Relaxed surfaces of Ge4SiSe6 (Cc)

Miller indices refer to the conventional cell with roughly a = 16.3 Å, b = 7.0 Å, c = 13.2 Å, beta = 124.0°. A slab's termination, or an adsorbate's site, needn't be the most stable one. Unless it was free, the lattice is the bulk crystal's, which may come from another functional.

A (10-1) slab (32 Ge, 48 Se and 8 Si atoms), relaxed in r2SCAN+rVV10 with the first 28 atoms held:
88
Lattice="13.8374 0 0 0 13.7988 0 0 0 26.5022" pbc="T T F"
Se 10.9 5.004 11.369
Se 3.982 5.345 11.369
Se 10.9 11.903 11.369
Se 3.982 12.244 11.369
Se 0.387 4.776 11.56
Se 7.306 5.573 11.56
Se 0.387 11.676 11.56
Se 7.306 12.472 11.56
Ge 12.018 0.314 12.32
Ge 5.099 3.135 12.32
Ge 12.018 7.214 12.32
Ge 5.099 10.035 12.32
Se 9.888 1.154 13.251
Se 2.969 2.295 13.251
Se 9.888 8.054 13.251
Se 2.969 9.195 13.251
Ge 2.301 4.567 13.943
Ge 9.22 5.782 13.943
Ge 2.301 11.466 13.943
Ge 9.22 12.682 13.943
Se 0.135 0.222 14.962
Se 7.054 3.227 14.962
Se 0.135 7.122 14.962
Se 7.054 10.127 14.962
Se 0.092 3.794 15.093
Se 7.011 6.555 15.093
Se 0.092 10.693 15.093
Se 7.011 13.455 15.093
Se 12.115 5.806 7.426
Se 12.115 12.705 7.426
Ge 11.332 1.092 7.845
Ge 11.332 7.992 7.845
Ge 3.807 1.454 8.114
Ge 3.807 8.354 8.114
Se 8.817 3.66 8.69
Se 1.872 6.637 8.65
Se 8.817 10.559 8.69
Se 1.872 13.536 8.65
Se 8.947 0.373 8.808
Se 1.901 3.027 8.81
Se 8.947 7.273 8.808
Se 1.901 9.927 8.81
Ge 12.47 4.367 9.409
Ge 12.47 11.267 9.409
Ge 5.736 6.021 9.674
Ge 5.736 12.921 9.674
Se 5.332 1.643 10.089
Si 9.028 5.384 10.108
Se 5.332 8.543 10.089
Si 9.028 12.283 10.108
Se 12.358 1.531 10.165
Si 2.102 4.904 10.157
Se 12.358 8.431 10.165
Si 2.102 11.803 10.157
Ge 8.165 2.068 10.499
Ge 8.165 8.968 10.499
Ge 1.027 1.313 10.599
Ge 1.027 8.212 10.599
Ge 3.929 0.801 16.021
Ge 10.577 2.679 15.994
Ge 3.929 7.701 16.021
Ge 10.577 9.579 15.994
Se 3.891 4.982 16.186
Se 3.891 11.881 16.186
Si 0.299 1.911 16.422
Se 10.062 5.26 16.372
Si 0.299 8.81 16.422
Se 10.062 12.159 16.372
Si 7.22 1.519 16.454
Si 7.22 8.418 16.454
Ge 6.467 4.79 16.809
Ge 13.584 5.536 16.843
Ge 6.467 11.689 16.809
Ge 13.584 12.436 16.843
Se 2.191 1.736 17.69
Se 9.032 1.764 17.746
Se 2.191 8.635 17.69
Se 9.032 8.663 17.746
Se 12.33 1.912 17.833
Se 12.33 8.811 17.833
Se 5.506 1.307 17.904
Se 5.506 8.206 17.904
Ge 11.491 6.257 18.107
Ge 11.491 13.156 18.107
Ge 3.248 4.021 18.416
Ge 3.248 10.921 18.416
Se 1.141 5.204 18.703
Se 1.141 12.104 18.703

A (10-1) slab (16 Ge, 24 Se and 4 Si atoms), relaxed in r2SCAN+rVV10 with the first 18 atoms held:
44
Lattice="6.8994 0 0 0 13.8374 0 0 0 25.4835" pbc="T T F"
Ge 3.764 5.099 10.609
Ge 6.585 12.018 10.609
Se 4.604 2.969 11.54
Se 5.745 9.888 11.54
Ge 2.333 2.301 12.232
Ge 1.117 9.22 12.232
Se 6.677 0.135 13.251
Se 3.672 7.054 13.251
Se 3.106 0.092 13.382
Se 0.344 7.011 13.382
Ge 6.185 3.859 14.228
Ge 4.164 10.778 14.228
Se 1.907 3.662 14.593
Se 1.543 10.58 14.593
Si 4.971 0.274 14.695
Si 5.378 7.193 14.695
Ge 2.125 6.278 15.099
Ge 1.324 13.197 15.099
Se 0.267 1.817 7.065
Se 3.183 8.736 7.065
Se 3.836 2.016 7.241
Se 6.513 8.935 7.241
Ge 0.583 5.729 8.199
Ge 2.867 12.647 8.199
Se 5.011 5.515 8.43
Se 5.338 12.433 8.43
Si 1.976 2.039 8.47
Si 1.474 8.958 8.47
Ge 5.55 1.232 8.884
Ge 4.799 8.15 8.884
Se 1.559 3.929 9.827
Se 1.891 10.848 9.827
Se 2.1 0.43 10.081
Se 1.35 7.348 10.081
Se 5.176 2.173 16.06
Se 5.174 9.091 16.06
Se 5.562 5.551 16.259
Se 4.787 12.469 16.259
Ge 2.926 3.353 16.899
Ge 0.523 10.272 16.899
Se 1.998 1.16 17.606
Se 1.451 8.078 17.606
Ge 4.258 0.54 18.04
Ge 6.091 7.458 18.04

A (110) slab (16 Ge, 24 Se and 4 Si atoms), relaxed in r2SCAN+rVV10 with the first 20 atoms held:
44
Lattice="8.812 0 0 -1.9031 11.1472 0 0 0 27.0189" pbc="T T F"
Ge 0.883 7.183 11.396
Si 5.649 8.167 11.411
Ge 1.717 3.643 11.594
Ge -0.137 10.562 11.635
Se 5.098 4.064 11.876
Ge 5.994 1.762 11.954
Se 3.868 7.683 12.679
Se -1.31 7.83 12.742
Se 4.075 0.209 12.916
Se 0.239 2.218 13.074
Ge 4.135 9.859 13.945
Ge 6.916 5.686 14.015
Se 0.663 5.741 14.439
Si 0.685 3.529 14.834
Ge 2.902 0.459 15.284
Se 2.831 3.011 15.501
Se 2.634 8.61 15.631
Ge 3.394 6.12 15.776
Se 6.755 10.751 15.951
Se 7.722 3.203 16.242
Se 3.203 0.268 7.02
Se 3.042 4.03 8.114
Ge 0.61 3.487 8.338
Ge 2.743 9.997 8.548
Si 3.385 1.841 8.593
Se 5.378 1.166 9.488
Se 5.63 7.035 9.466
Ge 5.984 4.611 9.664
Se 0.579 9.102 9.737
Se 1.55 1.582 10.025
Se -0.149 4.966 10.269
Se 5.867 10.347 11.014
Se 6.287 6.638 16.355
Se 4.995 0.76 16.9
Ge 7.046 8.871 17.565
Si 3.088 9.69 17.622
Ge 8.026 1.076 17.788
Ge -0.853 5.219 17.838
Se 1.758 5.766 17.838
Ge 3.06 3.664 18.023
Se 4.883 9.105 18.834
Se 1.534 1.936 18.899
Se 1.3 9.612 18.993
Ge 3.782 0.861 19.301

A (20-1) slab (16 Ge, 24 Se and 4 Si atoms), relaxed in r2SCAN+rVV10 with the first 21 atoms held:
44
Lattice="6.8994 0 0 -3.4497 10.7694 0 0 0 30.5056" pbc="T T F"
Se 1.895 5.703 11.411
Se 3.672 0.48 12.075
Se 0.344 0.369 12.156
Se -1.154 3.78 12.346
Ge 1.117 2.833 12.516
Ge -0.314 6.052 12.837
Ge -1.324 9.54 13.12
Si 1.928 10.518 13.327
Se 2.123 8.287 13.511
Ge 4.164 2.929 15.046
Se 1.543 2.555 15.227
Se 5.004 0.544 15.46
Se -0.222 6.091 16.123
Se 3.106 5.98 16.204
Se -2.295 9.391 16.394
Ge 2.333 8.444 16.564
Ge 0.314 0.893 16.885
Ge 1.324 4.381 17.168
Si 4.971 5.359 17.375
Se 4.776 3.128 17.559
Ge -0.714 8.54 19.094
Ge -0.112 2.817 7.35
Se 2.97 5.613 7.897
Se 4.553 2.009 8.03
Se -0.621 5.503 8.246
Se 1.072 8.942 8.597
Ge -1.267 8.163 8.66
Ge 3.311 0.134 9.328
Si 1.365 4.956 9.283
Se 1.158 2.708 9.509
Ge 4.372 4.156 9.49
Ge 2.666 8.102 11.007
Se -1.58 7.717 11.175
Se 1.981 8.157 19.217
Se 3.688 0.713 19.448
Se -1.561 6.119 19.505
Se 0.182 1.04 19.951
Se 1.989 4.383 20.06
Ge 3.086 6.428 20.798
Ge 3.926 2.939 20.902
Ge 1.991 10.207 20.885
Si 2.055 0.337 21.057
Se -1.373 8.889 21.5
Se 2.67 1.694 22.71

A (31-2) slab (24 Ge, 36 Se and 6 Si atoms), relaxed in r2SCAN+rVV10 with the first 26 atoms held:
66
Lattice="11.3085 0 0 -2.7264 12.8617 0 0 0 26.7879" pbc="T T F"
Se 2.227 9.292 11.086
Si 3.445 7.415 11.177
Se 9.109 3.19 11.353
Ge -0.099 1.793 11.566
Se 5.629 7.683 11.632
Se 5.056 12.001 12.127
Se 5.334 3.772 12.172
Ge -0.793 10.347 12.509
Ge 2.914 3.545 12.621
Ge 0.045 6.477 12.63
Se 2.573 6.161 12.905
Ge 7.014 10.442 12.998
Ge 3.384 10.184 13.154
Se 1.318 11.73 13.166
Ge 6.627 1.103 13.486
Si 9.286 3.838 13.489
Se 8.125 5.808 13.578
Se -2.388 11.911 13.556
Ge 5.543 5.569 13.848
Se 0.043 4.395 14.177
Se -0.398 8.391 14.413
Se 8.642 2.03 14.769
Se 2.849 1.536 15.222
Si 1.34 12.52 15.313
Se 7.004 8.296 15.489
Ge 9.104 6.898 15.702
Se 3.934 3.109 6.939
Se 8.316 10.612 7.333
Se 7.677 2.375 7.592
Se 4.838 11.463 8.236
Si 5.603 2.701 8.289
Ge 1.452 4.965 8.491
Ge 6.466 9.365 8.537
Ge 2.657 1.319 8.562
Ge 2.487 11.268 8.802
Ge 9.531 4.648 9.064
Se 3.627 6.206 9.179
Se 10.522 0.772 9.316
Si 8.768 11.515 9.333
Se 7.58 6.07 9.513
Ge 7.953 0.701 9.578
Se 4.911 0.938 9.721
Se -0.119 6.439 9.674
Ge 5.66 4.684 9.783
Se -0.51 11.933 10.142
Se 1.836 3.121 10.308
Se 7.825 9.879 10.619
Se 3.487 12.774 15.883
Se 3.052 8.916 15.976
Se 5.879 4.06 16.092
Ge -2.305 11.141 16.302
Ge 4.445 6.589 16.521
Ge 0.229 3.357 16.683
Ge 0.69 8.625 16.721
Se 0.297 11.167 16.883
Ge 7.826 2.764 17.137
Se 2.356 4.831 17.052
Ge 3.893 2.851 17.204
Se 5.902 10.958 17.3
Se 0.073 0.321 17.639
Se 9.541 4.481 17.58
Ge 3.421 10.742 17.607
Si 6.742 8.836 17.69
Se 5.399 7.371 18.725
Se 8.626 9.419 18.79
Ge 7.475 11.765 19.237

A (100) slab (16 Ge, 24 Se and 4 Si atoms), relaxed in r2SCAN+rVV10 with the first 20 atoms held:
44
Lattice="6.8994 0 0 0 13.1146 0 0 0 25.2864" pbc="T T F"
Se 5.745 5.06 9.899
Se 1.154 11.617 9.899
Se 5.004 0.592 10.351
Se 1.895 7.149 10.351
Se 1.543 2.318 11.41
Se 5.356 8.875 11.41
Ge 4.164 2.723 11.498
Ge 2.735 9.281 11.498
Ge 6.585 6.544 11.688
Ge 0.314 13.101 11.688
Se 4.776 1.328 13.598
Se 2.123 7.885 13.598
Ge 1.324 2.556 14.064
Ge 5.575 9.113 14.064
Se 3.106 4.409 14.293
Se 6.677 4.546 14.298
Se 3.794 10.966 14.293
Se 0.222 11.104 14.298
Si 4.971 3.197 14.831
Si 1.928 9.754 14.831
Se 1.48 5.712 6.965
Se 5.42 12.269 6.965
Ge 1.799 0.393 7.553
Se 0.168 2.312 7.568
Ge 5.1 6.95 7.553
Se 6.731 8.87 7.568
Se 3.409 2.304 7.695
Se 3.49 8.862 7.695
Si 5.222 1.056 8.094
Si 1.677 7.613 8.094
Ge 1.131 4.284 9.107
Ge 5.768 10.841 9.107
Ge 2.293 5.921 16.15
Ge 4.607 12.479 16.15
Se 4.807 6.544 16.786
Se 2.093 13.102 16.786
Se 4.939 2.613 17.113
Se 1.96 9.17 17.113
Se 1.414 4.171 17.835
Se 5.485 10.729 17.835
Ge 2.703 1.994 18.338
Ge 4.197 8.552 18.338
Ge 5.756 4.707 18.37
Ge 1.143 11.264 18.37

A (11-2) slab (24 Ge, 36 Se and 6 Si atoms), relaxed in r2SCAN+rVV10 with the first 22 atoms held:
66
Lattice="8.812 0 0 3.4988 14.5204 0 0 0 27.5955" pbc="T T F"
Se 5.335 0.389 11.743
Se 6.33 7.745 11.651
Si 4.183 8.586 11.73
Ge 6.836 2.482 11.891
Se 2.409 7.223 12.212
Se 4.873 4.154 12.601
Ge 4.381 13.449 12.966
Ge 10.415 10.435 13.11
Ge 6.792 5.8 13.394
Se 4.162 10.107 13.384
Se 0.644 1.269 13.721
Si 9.148 13.964 13.804
Ge 3.7 2.291 14.083
Se 7.367 12.635 14.077
Se 11.001 12.661 14.234
Se 9.849 5.099 14.38
Ge 6.893 9.183 14.422
Ge 2.515 7.114 14.788
Se 5.78 1.206 15.192
Se 9.535 9.056 15.2
Se 5.895 7.102 15.294
Ge 8.675 0.541 15.944
Se 8.762 11.792 6.298
Se 9.142 4.397 7.163
Ge 1.605 6.639 7.489
Se 5.293 11.645 7.691
Ge 2.711 3.437 7.906
Ge 9.903 10.362 8.037
Si 7.425 12.389 7.967
Ge 4.618 14.366 8.292
Se 3.602 0.073 8.409
Se 8.655 8.05 8.436
Si 8.551 3.566 9.239
Se 3.279 5.553 9.169
Se 6.576 2.486 9.289
Ge 6.782 6.568 9.41
Ge 9.841 13.93 9.577
Se 3.69 9.374 9.69
Se 1.508 2.229 9.812
Se 8.544 11.526 9.845
Ge 5.096 11.336 10.191
Se 3.442 13.365 10.482
Se 8.462 5.215 10.771
Ge 2.485 4.763 11.471
Se 3.654 3.552 16.374
Si 1.518 4.312 16.456
Se 6.241 10.624 16.518
Ge 7.699 12.872 16.612
Se 8.533 2.911 16.801
Se 5.674 14.36 17.174
Ge 4.365 12.36 17.658
Ge 7.584 6.11 17.837
Ge 10.151 8.998 17.886
Se 10.109 5.71 18.215
Se 3.853 8.309 18.181
Si 5.667 9.543 18.523
Se 9.824 11.342 18.555
Se 7.135 0.531 19.003
Ge 4.281 4.243 19.036
Ge 8.45 2.598 19.366
Se 7.358 8.333 19.473
Se 6.725 4.45 19.578
Ge 4.905 0.188 19.71
Se 5.621 11.477 19.751
Se 3.701 2.19 20.146
Ge 8.231 10.765 20.254

A (111) slab (24 Ge, 36 Se and 6 Si atoms), relaxed in r2SCAN+rVV10 with the first 28 atoms held:
66
Lattice="8.812 0 0 4.2079 14.2087 0 0 0 28.4161" pbc="T T F"
Se 3.868 10.005 11.095
Ge 4.135 12.514 11.299
Se 1.611 3.348 11.436
Ge 5.603 0.459 11.755
Ge 10.529 5.892 11.857
Se 5.098 6.393 11.93
Se 6.755 14.183 12.725
Se 7.683 1.428 12.966
Ge 5.994 4.35 12.993
Ge 6.916 8.779 13.162
Se 11.446 12.114 13.359
Se 9.475 9.011 13.52
Ge 1.766 2.094 13.717
Se 9.051 5.243 13.807
Se 4.075 3.363 14.531
Si 11.76 14.045 14.547
Ge 3.394 9.929 14.563
Si 9.497 7.185 14.83
Se 6.037 10.686 14.784
Ge 6.994 13.151 14.957
Se 2.831 7.005 15.655
Se 0.593 0.106 15.893
Se 9.979 14.155 15.9
Ge 6.038 2.456 16.104
Se 7.722 7.498 16.241
Ge 2.902 4.609 16.559
Ge 7.828 10.042 16.662
Se 11.209 10.543 16.735
Ge 3.909 9.84 7.08
Ge 9.743 5.47 7.947
Ge 0.656 1.199 7.987
Se 10.265 9.869 8.057
Se 8.531 3.339 8.177
Se 5.312 11.618 8.171
Se 5.464 8.115 8.337
Se 3.342 4.878 8.617
Se 2.929 1.065 8.916
Ge 9.114 11.895 8.901
Ge 5.754 5.779 9.684
Si 5.605 9.951 9.663
Se 10.917 13.297 9.825
Si 3.315 3.03 9.945
Se 8.687 6.463 10.072
Ge 9.788 8.785 10.408
Se 5.473 2.871 10.781
Se 7.567 10.214 10.933
Se 8.675 4.1 17.406
Ge 3.33 8.484 17.739
Se 4.991 5.61 17.886
Ge 4.443 12.6 17.857
Se 4.584 2.027 18.145
Ge 8.054 6.205 18.565
Se 6.88 13.411 18.568
Se 6.443 9.649 18.693
Ge 9.806 13.313 18.856
Se 10.339 7.45 19.184
Se 7.95 0.157 19.383
Si 5.02 3.842 19.402
Ge 8.876 2.879 19.525
Si 7.169 11.467 19.84
Ge 3.728 6.603 20.056
Se 9.367 11.47 20.43
Se 6.884 3.806 20.704
Se 3.224 4.247 20.72
Ge 5.628 14.148 20.732
Se 5.703 11.801 21.518

A (31-1) slab (24 Ge, 36 Se and 6 Si atoms), relaxed in r2SCAN+rVV10 with the first 25 atoms held:
66
Lattice="11.3085 0 0 3.5877 12.6485 0 0 0 26.348" pbc="T T F"
Se 7.939 3.458 10.887
Ge 3.302 0.908 10.987
Se 9.527 8.941 11.156
Ge 6.944 8.723 11.442
Se 2.146 3.109 11.46
Ge 5.924 4.896 11.547
Se 12.753 8.627 12.658
Se 6.735 10.715 12.881
Se 10.829 0.02 12.989
Se 5.548 2.886 13.144
Si 10.687 9.411 13.071
Se 7.079 6.611 13.211
Ge 4.316 10.319 13.189
Si 3.363 3.384 13.319
Se 10.51 11.632 13.292
Se 10.944 5.226 13.576
Se 3.341 5.644 13.678
Ge 11.272 2.141 14.521
Ge 12.611 11.694 14.704
Se 2.491 1.932 14.885
Ge 9.037 6.059 14.909
Ge 12.539 6.557 14.907
Se 10.044 8.506 15.093
Ge 5.407 5.956 15.192
Se 8.044 1.341 15.361
Se 7.205 3.595 7.059
Ge 4.817 3.862 7.491
Se 3.306 10.229 7.521
Ge 3.292 0.25 7.592
Se 10.597 3.712 8.446
Se 7.072 10.593 8.594
Si 8.461 4.381 8.747
Ge 2.328 5.137 8.871
Se 8.362 6.613 8.99
Se 12.437 7.249 9.016
Si 4.855 10.799 8.999
Se 8.784 0.326 9.06
Se 4.841 1.674 9.092
Se 4.685 5.775 9.052
Se 1.308 0.49 9.329
Ge 13.074 9.776 9.554
Ge 10.333 1.894 10.184
Ge 10.388 6.508 10.497
Ge 7.038 0.99 10.577
Se 4.042 9.537 10.747
Ge 5.468 1.368 15.476
Ge 8.148 10.133 15.463
Se 4.229 8.2 15.633
Se 5.291 3.267 17.008
Se 11.14 1.154 17.087
Se 1.664 4.777 17.269
Si 8.93 1.847 17.414
Ge 2.969 2.629 17.383
Si 5.343 8.878 17.42
Se 5.608 11.187 17.361
Se 9.41 11.602 17.372
Se 7.558 8.321 17.501
Se 13.219 10.408 17.623
Se 9.163 4.054 17.72
Ge 11.444 3.41 18.626
Ge 3.583 11.909 18.831
Ge 7.688 10.545 18.856
Ge 11.214 11.153 19.112
Ge 13.381 8.465 19.15
Se 8.254 0.877 19.343
Se 4.437 8.193 19.411
